Relaxed structures from a DFT study of the gas-phase reaction HN(CH3)2 + Si(OH)(OSiH3)3 → H2O + Si(OSiH3)3(N(CH3)2); second reactant: a molecular model of a lone silanol, surface modeled: silica

They can include metastable forms and fragments. Learned potentials proposed many of the starting structures.

The reactants' complex (2 C, 17 H, 1 N, 4 O and 4 Si atoms, singlet), relaxed in ωB97X-D3(BJ):
28
pbc="F F F"
C -2.615 0.762 1.441
H -2.957 1.247 2.377
H -2.579 1.517 0.643
H -3.362 0.001 1.163
N -1.307 0.131 1.569
H -0.608 0.849 1.719
C -1.248 -0.844 2.648
H -1.899 -1.7 2.404
H -0.221 -1.223 2.751
H -1.576 -0.438 3.625
O -0.147 2.311 -0.191
H 0.218 3.176 -0.396
Si 0.68 1.027 -0.777
O 1.632 0.44 0.404
Si 2.668 -0.827 0.544
H 2.327 -1.599 1.763
H 4.055 -0.312 0.661
H 2.569 -1.704 -0.652
O 1.607 1.52 -2.023
Si 1.796 0.95 -3.556
H 2.141 -0.494 -3.529
H 2.904 1.714 -4.18
H 0.553 1.147 -4.342
O -0.33 -0.108 -1.323
Si -0.948 -1.529 -0.757
H -0.123 -2.112 0.328
H -0.853 -2.46 -1.917
H -2.379 -1.441 -0.394

An intermediate (2 C, 17 H, 1 N, 4 O and 4 Si atoms, singlet), relaxed in ωB97X-D3(BJ):
28
pbc="F F F"
C 1.154 0.909 -1.749
H 1.983 0.214 -1.939
H 0.922 1.468 -2.667
H 1.437 1.613 -0.956
N -0.039 0.148 -1.314
H -0.788 0.833 -0.996
C -0.547 -0.77 -2.355
H -0.735 -0.212 -3.283
H 0.198 -1.556 -2.543
H -1.478 -1.231 -2.006
O -1.503 1.396 0.349
H -2.305 1.922 0.401
Si 0.202 -0.632 0.34
O -1.119 -1.514 0.587
Si -2.623 -1.188 1.206
H -3.504 -0.624 0.154
H -2.557 -0.32 2.4
H -3.169 -2.515 1.596
O 0.556 0.537 1.349
Si -0.241 2.05 1.659
H 0.114 3.158 0.709
H 0.789 2.371 2.729
H -1.444 2.264 2.533
O 1.466 -1.618 0.106
Si 2.973 -1.659 0.787
H 2.876 -1.773 2.261
H 3.665 -2.844 0.226
H 3.719 -0.43 0.416
